Relaxed structures: Fm-3m KF(100) on I4/m Ba2CaWO6(001)

5 cells of KF(100) on 2 of Ba2CaWO6(001), with [031] along [110]; the film is strained by +0.4% and +0.4% in the plane and +0.1% along its normal. The learned potential PET-MAD placed the film on the substrate, for up to three pairs of terminations. DFT then relaxed up to 6 Å on each side of the interface, with the rest of the substrate held and the rest of the film rigid, and the same atoms of each slab alone.

The interface (20 Ba, 10 Ca, 35 F, 35 K, 60 O and 10 W atoms), relaxed in r2SCAN+rVV10:
170
Lattice="5.9248 5.9248 0 -5.9248 5.9248 0 0 0 51.2" pbc="T T F"
O 0.256 5.586 6.827
O 0.256 11.511 6.827
Ba -0.043 3.109 7.117
Ba -3.17 5.875 7.128
Ba 2.755 5.875 7.128
Ba -0.043 9.034 7.117
O -2.985 3.073 7.178
O 2.94 3.073 7.178
O 1.399 1.8 9.046
O -1.839 7.336 9.031
O 4.086 7.336 9.031
O 1.399 7.724 9.046
W 2.94 2.955 9.093
Ca -0.043 5.935 9.054
Ca 5.881 5.935 9.054
W 2.94 8.879 9.093
O -1.438 4.112 9.159
O -4.14 4.493 9.213
O 1.785 4.493 9.213
O -1.438 10.037 9.159
O -2.968 8.792 11.023
O 2.956 8.792 11.023
Ba 0.012 2.97 11.24
Ba -2.959 5.931 11.247
Ba 2.966 5.931 11.247
Ba 0.012 8.895 11.24
O -0.009 0.013 11.384
O -0.009 5.938 11.384
W 0 0 13.303
O -1.32 1.396 13.303
Ca -2.962 2.962 13.303
Ca 2.962 2.962 13.303
O 1.32 4.529 13.303
O -1.396 4.605 13.303
O 4.529 4.605 13.303
W 0 5.925 13.303
O -4.529 7.245 13.303
O 1.396 7.245 13.303
O -1.32 7.321 13.303
O 1.32 10.453 13.303
O 0 0 15.225
O 0 5.925 15.225
Ba 0 2.962 15.399
Ba -2.962 5.925 15.399
Ba 2.962 5.925 15.399
Ba 0 8.887 15.399
O -2.962 2.962 15.573
O 2.962 2.962 15.573
Ca 0 0 17.494
O 1.566 1.643 17.494
W -2.962 2.962 17.494
W 2.962 2.962 17.494
O -1.566 4.282 17.494
O -4.282 4.359 17.494
O 1.643 4.359 17.494
Ca 0 5.925 17.494
O -1.643 7.491 17.494
O 4.282 7.491 17.494
O 1.566 7.567 17.494
O -1.566 10.207 17.494
O -2.962 2.962 19.416
O 2.962 2.962 19.416
Ba 0 2.962 19.59
Ba -2.962 5.925 19.59
Ba 2.962 5.925 19.59
Ba 0 8.887 19.59
O 0 0 19.764
O 0 5.925 19.764
Ca -2.962 2.972 21.633
O 4.432 4.687 21.65
O 1.493 7.166 21.634
Ca -2.965 8.882 21.636
O -1.246 1.471 21.693
O 1.245 4.459 21.709
O -1.45 4.692 21.733
W 0.015 5.947 21.7
W 5.909 5.911 21.699
O -4.474 7.162 21.722
O -1.232 7.402 21.67
O 1.23 10.377 21.682
O 5.854 5.857 23.629
O 0.069 6.027 23.629
Ba -0.004 2.961 23.752
Ba -2.964 5.927 23.814
Ba 2.958 5.929 23.814
O -2.832 8.858 23.877
Ba -0.001 8.894 23.854
O 2.825 8.875 23.866
O -1.543 4.314 25.602
O 1.541 1.613 25.662
O -1.633 1.663 25.747
W -2.939 3.033 25.687
O 1.623 4.263 25.734
W -2.994 8.818 25.698
O -4.239 4.397 25.865
O -1.688 7.466 25.919
Ca 0.073 5.913 25.957
Ca 5.838 5.941 25.957
O 1.658 7.634 25.984
O -1.669 10.153 25.972
K 0.008 2.992 27.664
F -2.578 3.292 27.837
F 2.6 2.69 27.884
F -0.341 0.513 28.302
F 0.368 5.49 28.302
K -4.194 5.075 28.443
K 3.989 4.577 28.537
K -1.42 7.164 28.533
K 2.072 7.309 28.537
F 0.169 9.048 28.862
K 4.936 6.6 31.038
K -2.256 4.121 31.114
F 3.588 4.28 31.123
F -4.525 5.416 31.133
K 1.119 5.366 31.057
F -1.239 6.606 31.13
F 2.475 7.673 31.133
K -3.546 7.86 31.139
F 0.058 3.026 31.197
K 0.1 8.98 31.275
K 0.069 3.029 33.777
F -2.301 4.214 33.777
K 3.624 4.214 33.777
K -4.671 5.399 33.777
F 1.254 5.399 33.777
K -1.116 6.584 33.777
F 4.809 6.584 33.777
F -3.486 7.769 33.777
K 2.439 7.769 33.777
F 0.069 8.954 33.777
F 0.069 3.029 36.418
K -2.301 4.214 36.418
F 3.624 4.214 36.418
F -4.671 5.399 36.418
K 1.254 5.399 36.418
F -1.116 6.584 36.418
K 4.809 6.584 36.418
K -3.486 7.769 36.418
F 2.439 7.769 36.418
K 0.069 8.954 36.418
K 0.069 3.029 39.059
F -2.301 4.214 39.059
K 3.624 4.214 39.059
K -4.671 5.399 39.059
F 1.254 5.399 39.059
K -1.116 6.584 39.059
F 4.809 6.584 39.059
F -3.486 7.769 39.059
K 2.439 7.769 39.059
F 0.069 8.954 39.059
F 0.073 3.03 41.713
K -2.293 4.223 41.701
F 3.628 4.215 41.713
F -4.666 5.4 41.713
K 1.262 5.408 41.701
F -1.112 6.585 41.713
K 4.817 6.593 41.701
K -3.478 7.778 41.701
F 2.443 7.77 41.713
K 0.077 8.963 41.701
K 0.068 3.028 44.345
F -2.303 4.213 44.322
K 3.623 4.213 44.345
K -4.671 5.398 44.345
F 1.252 5.398 44.322
K -1.117 6.583 44.345
F 4.807 6.583 44.322
F -3.488 7.768 44.322
K 2.438 7.768 44.345
F 0.067 8.952 44.322

The strained slab of Fm-3m KF(100) alone (35 F and 35 K atoms), relaxed in r2SCAN+rVV10:
70
Lattice="5.9248 5.9248 0 -5.9248 5.9248 0 0 0 30.24" pbc="T T F"
K 0.066 3.03 7.193
F -2.305 4.215 7.21
K 3.621 4.215 7.193
K -4.674 5.4 7.193
F 1.25 5.4 7.21
K -1.119 6.585 7.193
F 4.805 6.585 7.21
F -3.49 7.77 7.21
K 2.436 7.77 7.193
F 0.065 8.955 7.21
F 0.065 3.03 9.831
K -2.304 4.215 9.84
F 3.62 4.215 9.831
F -4.675 5.4 9.831
K 1.251 5.4 9.84
F -1.12 6.585 9.831
K 4.806 6.585 9.84
K -3.489 7.769 9.84
F 2.435 7.77 9.831
K 0.066 8.955 9.84
K 0.066 3.029 12.479
F -2.304 4.214 12.479
K 3.621 4.214 12.479
K -4.674 5.399 12.479
F 1.251 5.399 12.479
K -1.119 6.584 12.479
F 4.806 6.584 12.479
F -3.489 7.769 12.479
K 2.436 7.769 12.479
F 0.066 8.954 12.479
F 0.066 3.029 15.12
K -2.304 4.214 15.12
F 3.621 4.214 15.12
F -4.674 5.399 15.12
K 1.251 5.399 15.12
F -1.119 6.584 15.12
K 4.806 6.584 15.12
K -3.489 7.769 15.12
F 2.436 7.769 15.12
K 0.066 8.954 15.12
K 0.066 3.029 17.761
F -2.304 4.214 17.761
K 3.621 4.214 17.761
K -4.674 5.399 17.761
F 1.251 5.399 17.761
K -1.119 6.584 17.761
F 4.806 6.584 17.761
F -3.489 7.769 17.761
K 2.436 7.769 17.761
F 0.066 8.954 17.761
F 0.07 3.031 20.415
K -2.296 4.223 20.403
F 3.625 4.216 20.415
F -4.67 5.401 20.415
K 1.258 5.408 20.403
F -1.115 6.586 20.415
K 4.813 6.593 20.403
K -3.481 7.778 20.403
F 2.44 7.771 20.415
K 0.074 8.963 20.403
K 0.065 3.029 23.047
F -2.306 4.213 23.024
K 3.62 4.214 23.047
K -4.675 5.399 23.047
F 1.249 5.398 23.024
K -1.12 6.584 23.047
F 4.804 6.583 23.024
F -3.491 7.768 23.024
K 2.435 7.769 23.047
F 0.064 8.953 23.024

The interface (20 Ba, 10 Ca, 35 F, 35 K, 60 O and 10 W atoms), relaxed in r2SCAN+rVV10:
170
Lattice="5.9248 5.9248 0 -5.9248 5.9248 0 0 0 51.2" pbc="T T F"
Ca -2.96 2.96 6.822
Ca -2.96 8.885 6.822
O -1.304 1.337 7.002
O -1.335 4.616 7.009
O 1.31 4.583 7.008
O 4.59 4.616 7.009
O -4.584 7.23 6.992
O 1.341 7.23 6.992
O -1.304 7.261 7.002
O 1.31 10.508 7.008
W -5.922 5.924 7.211
W 0.003 5.924 7.211
O 0.006 0.006 9.016
Ba 0.004 2.962 8.985
Ba -2.958 5.925 8.987
O 0.006 5.931 9.016
Ba 2.967 5.925 8.987
Ba 0.004 8.887 8.985
O -2.963 8.88 9.174
O 2.962 8.88 9.174
O 1.556 1.653 11.137
O -1.555 4.267 11.13
O -4.27 4.366 11.133
O 1.655 4.366 11.133
O -1.656 7.476 11.139
O 4.269 7.476 11.139
O 1.556 7.578 11.137
W -2.963 8.885 11.11
W 2.962 8.885 11.11
O -1.555 10.191 11.13
Ca 0 5.922 11.216
Ca 0 11.847 11.216
O -2.962 2.962 13.059
O 2.962 2.962 13.059
Ba 0 2.962 13.233
Ba -2.962 5.925 13.233
Ba 2.962 5.925 13.233
Ba 0 8.887 13.233
O 0 0 13.407
O 0 5.925 13.407
W 0 0 15.328
O -1.32 1.396 15.328
Ca -2.962 2.962 15.328
Ca 2.962 2.962 15.328
O 1.32 4.529 15.328
O -1.396 4.605 15.328
O 4.529 4.605 15.328
W 0 5.925 15.328
O -4.529 7.245 15.328
O 1.396 7.245 15.328
O -1.32 7.321 15.328
O 1.32 10.453 15.328
O 0 0 17.25
O 0 5.925 17.25
Ba 0 2.962 17.424
Ba -2.962 5.925 17.424
Ba 2.962 5.925 17.424
Ba 0 8.887 17.424
O -2.962 2.962 17.598
O 2.962 2.962 17.598
Ca 0 0 19.519
O 1.566 1.643 19.519
W -2.962 2.962 19.519
W 2.962 2.962 19.519
O -1.566 4.282 19.519
O -4.282 4.359 19.519
O 1.643 4.359 19.519
Ca 0 5.925 19.519
O -1.643 7.491 19.519
O 4.282 7.491 19.519
O 1.566 7.567 19.519
O -1.566 10.207 19.519
O 2.942 2.962 21.44
O 2.957 8.871 21.44
Ba -0.015 2.999 21.571
Ba -2.933 5.945 21.58
Ba 2.92 5.916 21.581
Ba 0.011 8.864 21.593
O -5.791 5.897 21.806
O 0.039 5.973 21.773
O -1.512 4.717 23.585
O 4.464 4.686 23.642
O -1.186 1.45 23.665
O 1.175 4.415 23.674
W -5.89 5.895 23.708
W -0.018 5.929 23.733
O 1.511 7.105 23.743
O -1.215 7.442 23.656
Ca 2.937 2.97 23.76
O -4.409 7.108 23.822
Ca 2.99 8.84 23.758
O 1.236 10.317 23.809
O -0.128 5.909 25.613
Ba 0.167 2.876 25.671
Ba -2.979 5.522 25.711
O 5.856 5.877 25.666
Ba 3.075 6.064 25.669
Ba -0.361 8.963 25.707
O -2.568 3.009 26.024
O 3.058 3.298 26.027
F 0.878 2.299 28.409
F -3.482 4.996 28.445
F 3.514 6.633 28.445
K 0.012 11.751 28.422
K 2.354 4.346 28.516
K 1.476 8.084 28.536
F -0.759 9.288 28.48
K -1.399 3.525 28.557
K -2.221 7.227 28.571
F 0.038 5.807 28.71
K 1.151 2.244 31.131
K -3.528 4.689 31.141
K 3.598 6.907 31.139
F -2.346 7.057 31.148
F 1.301 8.187 31.144
K -1.068 9.366 31.148
F -1.223 3.41 31.162
F 2.433 4.534 31.157
K 0.053 5.793 31.194
F 0.039 11.732 31.162
F 1.225 2.243 33.792
K -1.145 3.428 33.792
F -3.515 4.613 33.792
K 2.41 4.613 33.792
F 0.04 5.798 33.792
K -2.33 6.983 33.792
F 3.595 6.983 33.792
K 1.225 8.168 33.792
F -1.145 9.353 33.792
K 0.04 11.723 33.792
K 1.225 2.243 36.433
F -1.145 3.428 36.433
K -3.515 4.613 36.433
F 2.41 4.613 36.433
K 0.04 5.798 36.433
F -2.33 6.983 36.433
K 3.595 6.983 36.433
F 1.225 8.168 36.433
K -1.145 9.353 36.433
F 0.04 11.723 36.433
F 1.225 2.243 39.074
K -1.145 3.428 39.074
F -3.515 4.613 39.074
K 2.41 4.613 39.074
F 0.04 5.798 39.074
K -2.33 6.983 39.074
F 3.595 6.983 39.074
K 1.225 8.168 39.074
F -1.145 9.353 39.074
K 0.04 11.723 39.074
K 1.232 2.252 41.716
F -1.141 3.429 41.728
K -3.507 4.622 41.716
F 2.414 4.614 41.728
K 0.048 5.807 41.716
F -2.326 6.984 41.728
K 3.602 6.992 41.716
F 1.229 8.169 41.728
K -1.137 9.362 41.716
F 0.044 11.724 41.728
F 1.223 2.242 44.337
F -3.517 4.612 44.337
F 0.038 5.796 44.337
F 3.593 6.981 44.337
F -1.147 9.351 44.337
K -1.146 3.427 44.36
K 2.409 4.612 44.36
K -2.331 6.982 44.36
K 1.224 8.167 44.36
K 0.039 11.722 44.36
